Relaxed structures: Pm-3m TmTl(100) on P4/mbm V3B2(100)

5 cells of TmTl(100) on 4 of V3B2(100), with [02-1] along [01-2]; the film is strained by +2.4% and −2.8% in the plane and +0.5% along its normal. The learned potential PET-MAD placed the film on the substrate, for up to three pairs of terminations. DFT then relaxed up to 6 Å on each side of the interface, with the rest of the substrate held and the rest of the film rigid, and the same atoms of each slab alone.

The interface (32 B, 20 Tl, 20 Tm and 48 V atoms), relaxed in r2SCAN+rVV10:
120
Lattice="6.0051 5.6981 0 -6.0051 5.6981 0 0 0 38.4" pbc="T T F"
B 0 2.272 6.526
B -3.003 7.971 6.526
B 0 7.97 6.526
B 3.002 7.971 6.526
V -1.502 3.751 6.75
V 1.5 3.751 6.75
V -1.502 9.449 6.75
V 1.5 9.449 6.75
V -4.505 6.681 7.446
V -1.503 6.681 7.446
V 1.5 6.681 7.446
V 4.502 6.681 7.446
B -3.002 5.019 7.867
B 0.001 5.019 7.867
B 3.003 5.019 7.867
B 0.001 10.716 7.867
V -3.002 2.848 8.56
V 0.001 2.848 8.56
V -3.002 8.546 8.56
V 0 8.546 8.56
B -0.001 0.637 9.095
B -3.003 6.335 9.095
B -0.001 6.335 9.095
B 3.002 6.335 9.095
V -4.503 4.699 9.543
V -1.501 4.699 9.543
V 1.502 4.699 9.543
V 4.504 4.699 9.543
V -1.501 1.827 10.34
V 1.501 1.827 10.34
V -1.501 7.525 10.34
V 1.501 7.525 10.34
B -3.002 3.487 10.73
B 0 3.487 10.73
B 3.003 3.487 10.73
B 0 9.185 10.73
V 0 0.004 11.349
V -3.002 5.702 11.349
V 0 5.702 11.349
V 3.003 5.702 11.349
B 0.005 2.221 11.996
B -3.003 7.924 12.002
B -0.004 7.918 11.989
B 3.007 7.911 11.979
V -1.502 3.87 12.369
V 1.505 3.867 12.383
V -1.5 9.565 12.382
V 1.502 9.562 12.372
V 1.493 6.71 13.144
V -4.493 6.713 13.187
V -1.518 6.724 13.17
V 4.522 6.698 13.165
B -3.008 5.069 13.568
B 0.003 5.074 13.557
B 3.008 5.053 13.573
B 0.02 10.758 13.591
V 0.025 2.849 14.224
V -0.01 8.547 14.206
V 3.005 8.524 14.169
V 2.98 2.858 14.252
B 0.062 0.614 14.85
B -0.046 6.336 14.805
B 3.02 6.317 14.779
B -3.027 6.327 14.87
V -1.507 4.701 15.163
V 1.476 4.772 15.234
V -4.474 4.65 15.29
V 4.514 4.722 15.272
V -1.444 1.802 15.845
V 1.483 7.503 15.833
V -1.553 7.577 15.965
V 1.502 1.873 16.06
B -2.936 3.325 16.366
B -0.003 3.608 16.413
B -0.009 9.195 16.443
B 2.935 3.629 16.519
V -2.667 5.338 17.014
V 3.058 6.077 17.021
V -5.774 5.715 17.103
V -0.236 6.153 17.12
Tm 1.295 4.445 18.439
Tm 1.647 8.869 18.416
Tm -0.974 2.276 18.535
Tm -1.535 9.733 18.473
Tm -3.331 7.032 18.782
Tl -1.947 4.548 20.175
Tl 2.907 6.412 20.231
Tl -0.484 7.311 20.177
Tl -5.549 5.49 20.32
Tl 1.65 3.008 20.988
Tm 1.72 8.773 22.136
Tm 4.237 4.147 22.192
Tm -0.898 1.942 22.264
Tm 0.48 5.403 22.358
Tm -3.036 6.395 22.424
Tl 1.699 3.052 24.206
Tl -1.904 4.192 24.206
Tl -5.507 5.331 24.206
Tl 2.9 6.471 24.206
Tl -0.703 7.611 24.206
Tm -0.703 1.912 26.07
Tm 4.101 4.192 26.07
Tm 0.498 5.331 26.07
Tm -3.105 6.471 26.07
Tm 1.699 8.75 26.07
Tl 1.705 3.056 28.033
Tl -1.898 4.196 28.033
Tl -5.502 5.335 28.033
Tl 2.906 6.475 28.033
Tl -0.697 7.614 28.033
Tm -0.704 1.913 29.91
Tm 4.1 4.192 29.91
Tm 0.497 5.331 29.91
Tm -3.106 6.471 29.91
Tm 1.698 8.75 29.91
Tl 1.7 3.049 31.68
Tl -1.903 4.189 31.68
Tl -5.506 5.328 31.68
Tl 2.901 6.468 31.68
Tl -0.702 7.608 31.68

The strained slab of Pm-3m TmTl(100) alone (20 Tl and 20 Tm atoms), relaxed in r2SCAN+rVV10:
40
Lattice="6.0051 5.6981 0 -6.0051 5.6981 0 0 0 26.88" pbc="T T F"
Tm -0.643 1.881 7.117
Tm 4.161 4.16 7.117
Tm 0.558 5.299 7.117
Tm -3.045 6.439 7.117
Tm 1.759 8.718 7.117
Tl 1.76 3.021 8.804
Tl -1.843 4.161 8.804
Tl -5.446 5.3 8.804
Tl 2.961 6.44 8.804
Tl -0.642 7.579 8.804
Tm -0.641 1.882 10.729
Tm 4.163 4.161 10.729
Tm 0.56 5.301 10.729
Tm -3.043 6.44 10.729
Tm 1.761 8.72 10.729
Tl 1.762 3.022 12.595
Tl -1.841 4.162 12.595
Tl -5.444 5.301 12.595
Tl 2.963 6.441 12.595
Tl -0.64 7.581 12.595
Tm -0.64 1.883 14.458
Tm 4.164 4.162 14.458
Tm 0.561 5.301 14.458
Tm -3.042 6.441 14.458
Tm 1.762 8.72 14.458
Tl 1.768 3.026 16.422
Tl -1.835 4.166 16.422
Tl -5.438 5.305 16.422
Tl 2.969 6.445 16.422
Tl -0.634 7.585 16.422
Tm -0.64 1.883 18.299
Tm 4.164 4.162 18.299
Tm 0.561 5.302 18.299
Tm -3.042 6.441 18.299
Tm 1.762 8.72 18.299
Tl 1.763 3.019 20.069
Tl -1.84 4.159 20.069
Tl -5.443 5.298 20.069
Tl 2.964 6.438 20.069
Tl -0.639 7.578 20.069

The interface (32 B, 20 Tl, 20 Tm and 48 V atoms), relaxed in r2SCAN+rVV10:
120
Lattice="6.0051 5.6981 0 -6.0051 5.6981 0 0 0 40.32" pbc="T T F"
V -4.503 6.585 7.418
V -1.501 6.585 7.418
V 1.502 6.585 7.418
V 4.504 6.585 7.418
B -3.003 5.132 7.788
B 0 5.132 7.788
B 3.002 5.132 7.788
B 0 10.83 7.788
V -3.001 2.876 8.172
V 0.001 2.876 8.172
V 3.004 2.876 8.172
V 0.001 8.574 8.172
B 0.001 0.696 8.965
B -3.002 6.394 8.965
B 0.001 6.394 8.965
B 3.003 6.394 8.965
V -4.503 4.691 9.333
V -1.501 4.691 9.333
V 1.502 4.691 9.333
V 4.504 4.691 9.333
V -1.5 1.856 10.122
V 1.502 1.856 10.122
V -1.5 7.554 10.122
V 1.502 7.554 10.122
B -3.002 3.481 10.482
B 0 3.481 10.482
B 3.003 3.481 10.482
B 0 9.18 10.482
V 0 0.006 11.155
V -3.002 5.705 11.155
V 0 5.705 11.155
V 3.003 5.705 11.155
B 0 2.221 11.762
B -3.002 7.919 11.762
B 0 7.919 11.762
B 3.003 7.919 11.762
V -1.501 3.864 12.144
V 1.502 3.864 12.144
V -1.501 9.562 12.144
V 1.502 9.562 12.144
V -4.502 6.712 12.977
V -1.498 6.715 12.985
V 1.503 6.716 12.979
V 4.504 6.713 12.975
B 3.005 5.067 13.346
B -3.002 5.069 13.365
B 0.002 5.073 13.357
B 0.002 10.765 13.357
V -3.003 2.863 13.985
V 0 2.858 13.965
V -2.998 8.543 13.966
V 0.006 8.552 13.985
B 0.001 0.623 14.629
B -3.002 6.321 14.643
B 0.01 6.33 14.637
B 3.003 6.333 14.609
V -4.506 4.692 15.005
V -1.494 4.702 15.005
V 1.51 4.693 14.977
V 4.501 4.684 14.989
V -1.496 1.846 15.788
V 1.5 1.819 15.799
V -1.493 7.511 15.831
V 1.519 7.528 15.836
B 0.033 3.525 16.135
B 2.985 3.459 16.133
B -2.992 3.536 16.19
B -0.017 9.193 16.185
V 3.055 5.695 16.815
V -2.996 5.693 16.95
V 0.044 5.714 16.903
V 5.943 5.714 16.924
B 0.017 2.28 17.316
B -3.041 7.893 17.393
B 3.034 8.045 17.43
B 0.023 7.953 17.453
V -1.391 3.851 17.739
V 1.549 3.891 17.725
V -1.606 9.54 17.668
V 1.441 9.605 17.737
Tm 1.953 6.662 19.149
Tm 1.305 1.399 19.165
Tm -1.43 6.938 19.196
Tm -0.509 10.326 20.059
Tm -2.98 3.911 20.167
Tl -0.016 4.391 20.499
Tl 2.9 3.465 21.135
Tl 4.261 7.091 21.488
Tl 0.67 8.044 21.666
Tl -4.231 5.874 21.964
Tm 1.793 5.711 23.18
Tm -1.715 6.927 23.192
Tm 0.521 2.566 23.29
Tm -0.775 10.366 23.39
Tm -2.975 3.509 23.506
Tl 2.956 3.55 25.216
Tl -0.647 4.689 25.216
Tl -4.25 5.829 25.216
Tl 4.157 6.969 25.216
Tl 0.554 8.108 25.216
Tm 0.554 2.41 27.079
Tm -3.049 3.55 27.079
Tm 1.755 5.829 27.079
Tm -1.848 6.969 27.079
Tm -0.647 10.387 27.079
Tl 2.962 3.554 29.043
Tl -0.641 4.694 29.043
Tl -4.244 5.833 29.043
Tl 4.163 6.973 29.043
Tl 0.56 8.112 29.043
Tm 0.554 2.41 30.92
Tm -3.049 3.55 30.92
Tm 1.755 5.829 30.92
Tm -1.848 6.969 30.92
Tm -0.647 10.388 30.92
Tl 2.957 3.547 32.69
Tl -0.646 4.687 32.69
Tl -4.249 5.826 32.69
Tl 4.158 6.966 32.69
Tl 0.555 8.105 32.69

The interface (32 B, 20 Tl, 20 Tm and 48 V atoms), relaxed in r2SCAN+rVV10:
120
Lattice="6.0051 5.6981 0 -6.0051 5.6981 0 0 0 40.32" pbc="T T F"
V 0.001 0.188 7.285
V -3.002 5.886 7.285
V 0.001 5.886 7.285
V 3.003 5.886 7.285
B -0.002 2.226 7.974
B -3.004 7.924 7.974
B -0.002 7.924 7.974
B 3.001 7.924 7.974
V -1.502 3.823 8.255
V 1.5 3.823 8.255
V -1.502 9.521 8.255
V 1.5 9.521 8.255
V -4.504 6.661 9.017
V -1.502 6.661 9.017
V 1.501 6.661 9.017
V 4.503 6.661 9.017
B -3.003 5.029 9.385
B -0.001 5.029 9.385
B 3.002 5.029 9.385
B -0.001 10.727 9.385
V -3.003 2.857 10.067
V 0 2.857 10.067
V 3.003 2.857 10.067
V 0 8.555 10.067
B 0 0.626 10.686
B -3.003 6.324 10.686
B 0 6.324 10.686
B 3.002 6.324 10.686
V -4.503 4.685 11.077
V -1.501 4.685 11.077
V 1.502 4.685 11.077
V 4.504 4.685 11.077
V -1.501 1.834 11.889
V 1.501 1.834 11.889
V -1.501 7.532 11.889
V 1.501 7.532 11.889
B -3.003 3.483 12.265
B -0.001 3.483 12.265
B 3.002 3.483 12.265
B -0.001 9.182 12.265
V -3.008 5.695 12.916
V -0.004 5.695 12.894
V 3.009 5.693 12.898
V 0.002 11.39 12.923
B 0.005 2.217 13.525
B -3.005 7.917 13.533
B -0.002 7.925 13.532
B 3.005 7.921 13.521
V -1.505 3.88 13.918
V 1.507 3.876 13.924
V -1.496 9.579 13.936
V 1.497 9.579 13.935
V -1.509 6.704 14.711
V 1.504 6.703 14.684
V 4.512 6.714 14.718
V -4.508 6.712 14.756
B 0.001 5.066 15.102
B 3.011 5.072 15.121
B -3.007 5.073 15.175
B -0.01 10.779 15.204
V -0.003 2.832 15.716
V -3.001 8.533 15.748
V 3.001 8.542 15.725
V 0 8.552 15.765
B 0.005 6.331 16.304
B 2.992 6.346 16.325
B -0.019 0.676 16.473
B -2.98 6.341 16.456
V -1.462 4.683 16.745
V 1.505 4.709 16.712
V 4.461 4.731 16.849
V -4.511 4.738 16.86
V 1.46 7.521 17.403
V -1.399 7.569 17.445
V -1.617 1.936 17.491
V 1.552 1.911 17.573
B -0.033 3.401 17.802
B -3.076 3.462 17.83
B 2.984 3.472 17.852
B 0.017 9.205 17.978
Tm -0.114 0.353 19.277
Tm -2.648 5.586 19.274
Tm 1.182 4.662 19.536
Tm 1.854 8.273 19.94
Tm -1.684 8.879 19.938
Tl 1.792 2.021 21.336
Tl -1.401 3.262 21.342
Tl 3.396 5.772 21.471
Tl -0.365 6.62 21.612
Tl 0.763 10.25 21.822
Tm 0.926 4.394 23.294
Tm -2.742 5.574 23.284
Tm 2.048 7.845 23.404
Tm -1.665 8.977 23.371
Tm -0.405 1.109 23.501
Tl 2.022 2.168 25.257
Tl -1.581 3.307 25.257
Tl 3.223 5.587 25.257
Tl -0.38 6.726 25.257
Tl 0.821 10.145 25.257
Tm -0.38 1.028 27.12
Tm 0.821 4.447 27.12
Tm -2.782 5.586 27.12
Tm 2.022 7.866 27.12
Tm -1.581 9.005 27.12
Tl 2.028 2.172 29.084
Tl -1.575 3.311 29.084
Tl 3.229 5.59 29.084
Tl -0.374 6.73 29.084
Tl 0.827 10.149 29.084
Tm -0.38 1.028 30.961
Tm 0.821 4.447 30.961
Tm -2.782 5.587 30.961
Tm 2.022 7.866 30.961
Tm -1.581 9.005 30.961
Tl 2.023 2.165 32.731
Tl -1.58 3.304 32.731
Tl 3.224 5.584 32.731
Tl -0.379 6.723 32.731
Tl 0.822 10.142 32.731
